Relaxed structures: Fd-3m ZrW2(110) on P31c Si3N4(10-10)

1 cell of ZrW2(110) on 1 of Si3N4(10-10), with [1-10] along [0001]; the film is strained by +4.4% and +1.8% in the plane and −2.0% along its normal. The learned potential PET-MAD placed the film on the substrate, for up to three pairs of terminations. DFT then relaxed up to 6 Å on each side of the interface, with the rest of the substrate held and the rest of the film rigid, and the same atoms of each slab alone.

The interface (48 N, 36 Si, 20 W and 10 Zr atoms), relaxed in r2SCAN+rVV10:
114
Lattice="5.6136 0 0 0 7.7442 0 0 0 46.08" pbc="T T F"
Si 5.57 0.753 6.818
N 1.598 1.053 6.96
N 2.188 3.832 7.095
N 4.275 1.631 7.29
N 0.08 6.882 7.309
Si 2.639 2.337 7.442
N 2.951 6.314 7.667
Si 1.681 7.311 7.92
Si 2.659 4.718 8.41
Si 4.455 6.425 8.429
Si 4.406 1.581 9.108
N 4.346 4.861 9.105
N 2.893 2.305 9.259
N 0.167 2.429 9.597
N 1.585 7.73 9.59
N 4.462 7.704 9.604
N 1.467 4.974 9.723
Si 5.582 4.106 10.035
Si 1.6 1.611 10.121
Si 1.617 6.413 10.673
Si 4.442 7.4 11.276
N 0.223 6.506 11.695
N 3.018 6.502 11.672
N 1.53 1.687 11.842
N 5.298 3.872 11.767
N 4.337 1.158 12.148
Si 5.612 2.301 12.418
Si 5.612 5.221 12.802
Si 2.806 1.349 12.968
Si 2.806 6.173 13.352
N 1.53 5.03 13.622
N 4.337 5.559 13.927
N 2.491 0 14.003
N 3.025 2.628 14.125
N 0.218 2.664 14.104
Si 1.64 3.558 14.539
Si 4.447 2.557 15.117
Si 2.806 0.222 15.689
Si 4.447 5.501 15.66
N 4.337 1.028 15.933
N 1.644 3.872 16.238
N 4.45 3.872 16.238
N 3.025 6.324 16.217
N 0.218 6.324 16.259
N 1.53 1.028 16.543
Si 5.612 0.222 16.788
Si 1.64 5.501 16.816
Si 1.64 2.557 17.359
Si 4.447 3.558 17.938
N 0.218 2.628 18.351
N 3.025 2.664 18.372
N 5.298 0 18.474
N 1.53 5.559 18.549
N 4.337 5.03 18.854
Si 5.612 6.173 19.125
Si 5.612 1.349 19.509
Si 2.806 5.221 19.674
Si 2.806 2.301 20.058
N 1.53 1.158 20.329
N 4.33 1.672 20.626
N 2.486 3.875 20.715
N 0.223 6.546 20.808
N 3.029 6.514 20.815
Si 1.646 7.426 21.254
Si 4.447 6.46 21.808
Si 4.471 1.624 22.355
Si 2.825 4.112 22.398
N 4.358 4.92 22.578
N 0.282 2.458 22.839
N 3.065 2.464 22.922
N 4.456 -0.001 22.969
N 1.666 7.72 22.96
N 1.565 4.934 23.28
Si 0.04 4.101 23.353
Si 1.668 1.62 23.463
Si 1.675 6.455 24.186
Si 4.409 7.401 24.684
N 5.181 3.826 24.96
N 1.538 1.679 25.192
N 0.242 6.598 25.187
N 3.006 6.59 25.262
N 4.377 1.156 25.608
Si 0.025 2.4 25.767
Si 2.78 1.469 26.434
W 5.458 5.039 26.48
Zr 2.728 6.095 27.476
Zr 5.448 0.36 27.71
W 1.232 3.306 27.87
W 4.01 3.314 27.926
W 2.66 1.281 28.933
W 5.477 5.295 29.079
W 1.269 7.184 30.311
W 4.056 7.192 30.325
Zr 5.465 2.33 30.363
Zr 2.665 4.294 30.377
W 2.665 1.354 31.666
W 5.471 5.266 31.678
Zr 5.472 0.387 32.98
W 1.259 3.3 32.979
W 4.069 3.3 32.978
Zr 2.664 6.212 32.981
W 2.666 1.373 34.293
W 5.473 5.249 34.254
Zr 2.667 4.232 35.617
W 1.279 7.196 35.619
W 4.057 7.196 35.621
Zr 5.471 2.338 35.658
W 5.478 5.24 36.855
W 2.668 1.338 37.061
Zr 5.472 0.279 38.099
Zr 2.675 6.085 38.11
W 1.293 3.28 38.177
W 4.037 3.282 38.184
W 5.462 5.105 39.277

The slab of P31c Si3N4(10-10) alone (48 N and 36 Si atoms), relaxed in r2SCAN+rVV10:
84
Lattice="5.6136 0 0 0 7.7442 0 0 0 32" pbc="T T F"
Si 5.57 0.753 6.581
N 1.598 1.053 6.723
N 2.188 3.832 6.857
N 4.275 1.631 7.053
N 0.08 6.882 7.072
Si 2.639 2.337 7.205
N 2.951 6.314 7.429
Si 1.681 7.311 7.683
Si 2.659 4.718 8.173
Si 4.455 6.425 8.192
Si 4.406 1.581 8.871
N 4.346 4.861 8.868
N 2.893 2.305 9.022
N 0.167 2.429 9.36
N 1.585 7.73 9.353
N 4.462 7.704 9.366
N 1.467 4.974 9.486
Si 5.582 4.106 9.797
Si 1.6 1.611 9.884
Si 1.617 6.413 10.436
Si 4.442 7.4 11.039
N 3.018 6.502 11.435
N 5.298 3.872 11.53
N 0.223 6.506 11.458
N 1.53 1.687 11.605
N 4.337 1.158 11.91
Si 5.612 2.301 12.181
Si 5.612 5.221 12.565
Si 2.806 1.349 12.73
Si 2.806 6.173 13.114
N 1.53 5.03 13.385
N 4.337 5.559 13.69
N 2.491 0 13.765
N 3.025 2.628 13.888
N 0.218 2.664 13.867
Si 1.64 3.558 14.301
Si 4.447 2.557 14.879
Si 4.447 5.501 15.423
Si 2.806 0.222 15.451
N 4.337 1.028 15.696
N 1.644 3.872 16.001
N 4.45 3.872 16.001
N 0.218 6.324 16.022
N 3.025 6.324 15.98
N 1.53 1.028 16.306
Si 5.612 0.222 16.55
Si 1.64 5.501 16.579
Si 1.64 2.557 17.122
Si 4.447 3.558 17.7
N 0.218 2.628 18.114
N 3.025 2.664 18.135
N 5.298 0 18.236
N 1.53 5.559 18.312
N 4.337 5.03 18.617
Si 5.612 6.173 18.887
Si 5.612 1.349 19.271
Si 2.806 5.221 19.437
Si 2.806 2.301 19.821
N 1.53 1.158 20.091
N 4.356 1.714 20.402
N 2.516 3.883 20.506
N 3.035 6.511 20.549
N 0.212 6.509 20.569
Si 1.639 7.401 20.969
Si 4.427 6.419 21.577
Si 4.417 1.623 22.128
Si 2.788 4.114 22.229
N 4.28 4.988 22.545
N 1.661 7.71 22.641
N 2.985 2.438 22.656
N 4.398 7.74 22.659
N 0.099 2.31 23
Si 1.618 1.585 23.152
N 1.547 4.873 23.151
Si 1.658 6.442 23.827
Si 5.478 4.729 23.851
Si 4.496 7.328 24.334
N 0.153 6.327 24.591
Si 5.466 2.345 24.811
N 2.897 6.903 24.941
N 1.483 1.647 24.97
N 5.023 3.844 25.173
N 4.413 1.071 25.296
Si 2.777 0.774 25.441

The strained slab of Fd-3m ZrW2(110) alone (20 W and 10 Zr atoms), relaxed in r2SCAN+rVV10:
30
Lattice="5.6136 0 0 0 7.7442 0 0 0 25.92" pbc="T T F"
W 5.492 5.057 6.634
Zr 5.492 0.251 7.832
W 1.305 3.208 7.757
W 4.064 3.208 7.758
Zr 2.685 6.02 7.826
W 2.685 1.354 8.972
W 5.492 5.14 9.069
Zr 5.492 2.274 10.319
W 1.288 7.113 10.336
W 4.082 7.113 10.336
Zr 2.685 4.18 10.356
W 2.685 1.303 11.643
W 5.492 5.177 11.674
Zr 5.492 0.323 12.965
W 1.28 3.236 12.964
W 4.09 3.236 12.963
Zr 2.685 6.148 12.966
W 5.494 5.185 14.238
W 2.686 1.309 14.278
Zr 5.492 2.274 15.643
Zr 2.688 4.167 15.601
W 1.3 7.132 15.604
W 4.077 7.131 15.605
W 5.499 5.175 16.84
W 2.688 1.274 17.046
Zr 5.493 0.214 18.084
Zr 2.696 6.021 18.095
W 1.313 3.215 18.161
W 4.058 3.217 18.169
W 5.483 5.041 19.262

The interface (48 N, 36 Si, 20 W and 10 Zr atoms), relaxed in r2SCAN+rVV10:
114
Lattice="5.6136 0 0 0 7.7442 0 0 0 48" pbc="T T F"
N 0.843 6.242 7.365
N 1.518 1.291 7.548
N 2.784 3.973 7.946
Si 0.678 0.008 8.056
Si 1.839 5.329 8.248
Si 1.753 2.566 8.557
Si 4.159 3.574 9.215
N 0.137 2.799 9.453
N 5.445 0 9.598
N 3.015 2.407 9.755
N 1.544 5.553 9.921
N 4.273 5.07 10.12
Si 5.596 6.179 10.375
Si 5.58 1.431 10.643
Si 2.796 5.232 11.038
Si 2.785 2.238 11.405
N 1.443 1.181 11.617
N 4.348 1.651 11.904
N 2.494 3.848 12.009
N 0.181 6.541 12.063
N 2.994 6.516 12.158
Si 1.587 7.454 12.52
Si 4.447 6.429 13.105
Si 4.447 1.629 13.648
Si 2.806 4.094 13.677
N 4.337 4.9 13.921
N 1.644 0 14.226
N 4.45 0 14.226
N 0.218 2.452 14.247
N 3.025 2.452 14.205
N 1.53 4.9 14.531
Si 1.64 1.629 14.804
Si 5.612 4.094 14.776
Si 1.64 6.429 15.348
Si 4.447 7.431 15.926
N 0.218 6.5 16.339
N 3.025 6.536 16.36
N 1.53 1.687 16.537
N 5.298 3.872 16.462
N 4.337 1.158 16.842
Si 5.612 2.301 17.113
Si 5.612 5.221 17.497
Si 2.806 1.349 17.662
Si 2.806 6.173 18.046
N 1.53 5.03 18.317
N 4.337 5.559 18.622
N 2.491 0 18.697
N 3.025 2.628 18.82
N 0.218 2.664 18.799
Si 1.64 3.558 19.233
Si 4.447 2.557 19.812
Si 2.806 0.222 20.383
Si 4.447 5.501 20.355
N 4.337 1.028 20.628
N 1.644 3.872 20.933
N 4.45 3.872 20.933
N 3.025 6.324 20.912
N 0.218 6.324 20.954
N 1.53 1.028 21.238
Si 5.612 0.222 21.483
Si 1.64 5.501 21.511
Si 1.649 2.556 22.06
Si 4.455 3.559 22.635
N 0.234 2.646 23.062
N 3.042 2.642 23.066
N 5.322 0.028 23.191
N 1.518 5.556 23.222
N 4.339 5.056 23.517
Si 0.01 6.186 23.805
Si 0.021 1.383 24.243
Si 2.807 5.278 24.321
Si 2.814 2.307 24.764
N 1.523 1.201 25.105
N 2.527 3.912 25.343
N 4.359 1.745 25.377
N 2.984 6.607 25.407
N 0.22 6.504 25.514
Si 1.602 7.459 26.119
Si 4.368 6.558 26.4
Si 2.78 4.213 27.014
Si 4.431 1.646 27.137
N 4.267 5.093 27.344
N 4.337 7.74 27.62
N 3.111 2.62 27.699
W 0.641 5.098 27.961
Zr 0.49 0.419 29.105
W 4.747 3.229 29.089
Zr 3.337 6.296 29.146
W 1.905 3.261 29.247
W 3.346 1.453 30.513
W 0.556 5.297 30.451
W 1.944 7.258 31.75
W 4.763 7.263 31.726
Zr 0.522 2.42 31.75
Zr 3.333 4.36 31.753
W 3.344 1.466 33.082
W 0.539 5.339 33.066
Zr 0.536 0.495 34.389
W 1.937 3.408 34.388
W 4.747 3.408 34.387
Zr 3.342 6.32 34.39
W 3.344 1.481 35.702
W 0.537 5.357 35.663
Zr 3.345 4.34 37.026
W 1.957 7.304 37.028
W 4.734 7.303 37.03
Zr 0.535 2.446 37.067
W 0.542 5.347 38.265
W 3.346 1.446 38.47
Zr 0.536 0.386 39.508
Zr 3.353 6.193 39.519
W 1.97 3.388 39.586
W 4.715 3.39 39.593
W 0.526 5.213 40.686

The slab of P31c Si3N4(10-10) alone (48 N and 36 Si atoms), relaxed in r2SCAN+rVV10:
84
Lattice="5.6136 0 0 0 7.7442 0 0 0 33.6" pbc="T T F"
N 0.843 6.242 6.586
N 1.518 1.291 6.769
N 2.784 3.973 7.167
Si 0.678 0.008 7.277
Si 1.839 5.329 7.469
Si 1.753 2.566 7.778
Si 4.159 3.574 8.436
N 0.137 2.799 8.674
N 5.445 0 8.819
N 3.015 2.407 8.976
N 1.544 5.553 9.143
N 4.273 5.07 9.341
Si 5.596 6.179 9.597
Si 5.58 1.431 9.864
Si 2.796 5.232 10.26
Si 2.785 2.238 10.626
N 1.443 1.181 10.838
N 4.348 1.651 11.125
N 2.494 3.848 11.23
N 0.181 6.541 11.284
N 2.994 6.516 11.379
Si 1.587 7.454 11.741
Si 4.447 6.429 12.326
Si 4.447 1.629 12.869
Si 2.806 4.094 12.898
N 4.337 4.9 13.142
N 1.644 0 13.447
N 4.45 0 13.447
N 3.025 2.452 13.426
N 0.218 2.452 13.468
N 1.53 4.9 13.752
Si 1.64 1.629 14.025
Si 5.612 4.094 13.997
Si 1.64 6.429 14.569
Si 4.447 7.431 15.147
N 0.218 6.5 15.56
N 3.025 6.536 15.581
N 5.298 3.872 15.683
N 1.53 1.687 15.758
N 4.337 1.158 16.063
Si 5.612 2.301 16.334
Si 5.612 5.221 16.718
Si 2.806 1.349 16.884
Si 2.806 6.173 17.267
N 1.53 5.03 17.538
N 4.337 5.559 17.843
N 2.491 0 17.918
N 3.025 2.628 18.041
N 0.218 2.664 18.02
Si 1.64 3.558 18.454
Si 4.447 2.557 19.033
Si 2.806 0.222 19.604
Si 4.447 5.501 19.576
N 4.337 1.028 19.849
N 3.025 6.324 20.133
N 1.644 3.872 20.154
N 4.45 3.872 20.154
N 0.218 6.324 20.175
N 1.53 1.028 20.459
Si 5.612 0.222 20.703
Si 1.64 5.501 20.732
Si 1.608 2.566 21.27
Si 4.37 3.581 21.862
N 0.164 2.643 22.229
N 2.961 2.674 22.318
N 5.308 7.718 22.374
N 1.532 5.518 22.479
N 4.237 5.054 22.767
Si 5.583 6.108 22.979
Si 5.587 1.357 23.349
Si 2.761 5.305 23.739
Si 2.774 2.31 24.004
N 1.448 1.209 24.281
N 4.328 1.67 24.464
N 0.198 6.269 24.632
N 2.643 3.873 24.794
N 2.925 6.672 24.928
Si 1.334 7.448 25.18
Si 4.543 6.445 25.822
Si 4.647 1.46 26.134
Si 3.5 3.895 26.326
N 5.585 0.1 26.429
N 4.271 5.204 26.865
N 3.686 2.399 27.027

The interface (48 N, 36 Si, 20 W and 10 Zr atoms), relaxed in r2SCAN+rVV10:
114
Lattice="5.6136 0 0 0 7.7442 0 0 0 46.08" pbc="T T F"
N 0.843 6.242 6.536
N 1.518 1.291 6.72
N 2.784 3.973 7.117
Si 0.678 0.008 7.227
Si 1.839 5.329 7.419
Si 1.753 2.566 7.729
Si 4.159 3.574 8.387
N 0.137 2.799 8.624
N 5.445 0 8.77
N 3.015 2.407 8.926
N 1.544 5.553 9.093
N 4.273 5.07 9.291
Si 5.596 6.179 9.547
Si 5.58 1.431 9.815
Si 2.796 5.232 10.21
Si 2.785 2.238 10.576
N 1.443 1.181 10.789
N 4.348 1.651 11.076
N 2.494 3.848 11.18
N 0.181 6.541 11.234
N 2.994 6.516 11.329
Si 1.587 7.454 11.691
Si 4.447 6.429 12.276
Si 4.447 1.629 12.819
Si 2.806 4.094 12.848
N 4.337 4.9 13.092
N 1.644 0 13.398
N 4.45 0 13.398
N 0.218 2.452 13.419
N 3.025 2.452 13.377
N 1.53 4.9 13.703
Si 5.612 4.094 13.947
Si 1.64 1.629 13.976
Si 1.64 6.429 14.519
Si 4.447 7.431 15.097
N 0.218 6.5 15.51
N 3.025 6.536 15.531
N 5.298 3.872 15.633
N 1.53 1.687 15.708
N 4.337 1.158 16.014
Si 5.612 2.301 16.284
Si 5.612 5.221 16.668
Si 2.806 1.349 16.834
Si 2.806 6.173 17.218
N 1.53 5.03 17.488
N 4.337 5.559 17.793
N 2.491 0 17.869
N 3.025 2.628 17.991
N 0.218 2.664 17.97
Si 1.64 3.558 18.405
Si 4.447 2.557 18.983
Si 4.447 5.501 19.526
Si 2.806 0.222 19.555
N 4.337 1.028 19.799
N 1.644 3.872 20.104
N 4.45 3.872 20.104
N 0.218 6.324 20.125
N 3.025 6.324 20.083
N 1.53 1.028 20.409
Si 5.612 0.222 20.654
Si 1.64 5.501 20.682
Si 1.64 2.559 21.233
Si 4.431 3.548 21.813
N 0.215 2.629 22.211
N 5.321 0.008 22.345
N 3.003 2.665 22.282
N 1.495 5.525 22.394
N 4.303 5.027 22.716
Si 5.596 6.162 22.96
Si 0.015 1.363 23.381
Si 2.763 5.243 23.527
Si 2.794 2.324 23.994
N 1.495 1.191 24.311
N 4.373 1.743 24.494
N 2.978 6.624 24.541
N 2.419 3.921 24.612
N 0.191 6.48 24.653
Si 1.581 7.404 25.239
Si 4.357 6.502 25.548
Si 4.689 1.696 26.226
Si 2.55 4.107 26.353
N 3.967 5.202 26.603
N 3.273 2.558 26.741
N 4.513 0.004 26.757
W 0.615 6.803 27.929
Zr 1.778 1.826 28.027
Zr 4.714 3.735 28.098
W 3.171 6.577 28.061
W 4.656 0.758 29.247
W 1.807 4.674 29.189
W 0.415 2.728 30.561
W 3.224 2.716 30.553
Zr 4.595 5.649 30.58
Zr 1.805 7.55 30.562
W 4.622 0.767 31.875
W 1.816 4.659 31.872
Zr 1.81 1.75 33.19
Zr 4.616 3.669 33.19
W 0.408 6.581 33.188
W 3.212 6.581 33.189
W 4.617 0.77 34.505
W 1.81 4.646 34.508
W 0.408 2.708 35.823
W 3.216 2.708 35.823
Zr 4.616 5.618 35.866
Zr 1.81 7.54 35.867
W 4.62 0.793 37.169
W 1.813 4.624 37.17
Zr 1.813 1.74 38.395
Zr 4.62 3.672 38.395
W 0.408 6.578 38.527
W 3.216 6.579 38.53
W 4.617 0.773 39.596
W 1.816 4.649 39.601

The strained slab of Fd-3m ZrW2(110) alone (20 W and 10 Zr atoms), relaxed in r2SCAN+rVV10:
30
Lattice="5.6136 0 0 0 7.7442 0 0 0 25.6" pbc="T T F"
W 0.367 6.494 7.045
W 3.173 6.494 7.045
Zr 1.77 1.6 7.066
Zr 4.577 3.644 7.066
W 4.577 0.642 8.178
W 1.77 4.603 8.178
W 0.366 2.622 9.486
W 3.173 2.622 9.486
Zr 4.577 5.555 9.511
Zr 1.77 7.433 9.511
W 4.577 0.693 10.829
W 1.77 4.551 10.83
Zr 1.77 1.663 12.128
Zr 4.576 3.582 12.129
W 0.368 6.494 12.126
W 3.172 6.494 12.127
W 4.577 0.684 13.444
W 1.77 4.559 13.447
W 0.368 2.622 14.762
W 3.176 2.621 14.761
Zr 4.576 5.531 14.805
Zr 1.769 7.453 14.805
W 4.58 0.706 16.107
W 1.773 4.537 16.108
Zr 1.773 1.653 17.334
Zr 4.58 3.586 17.334
W 0.368 6.492 17.465
W 3.176 6.492 17.468
W 4.576 0.686 18.535
W 1.776 4.562 18.539
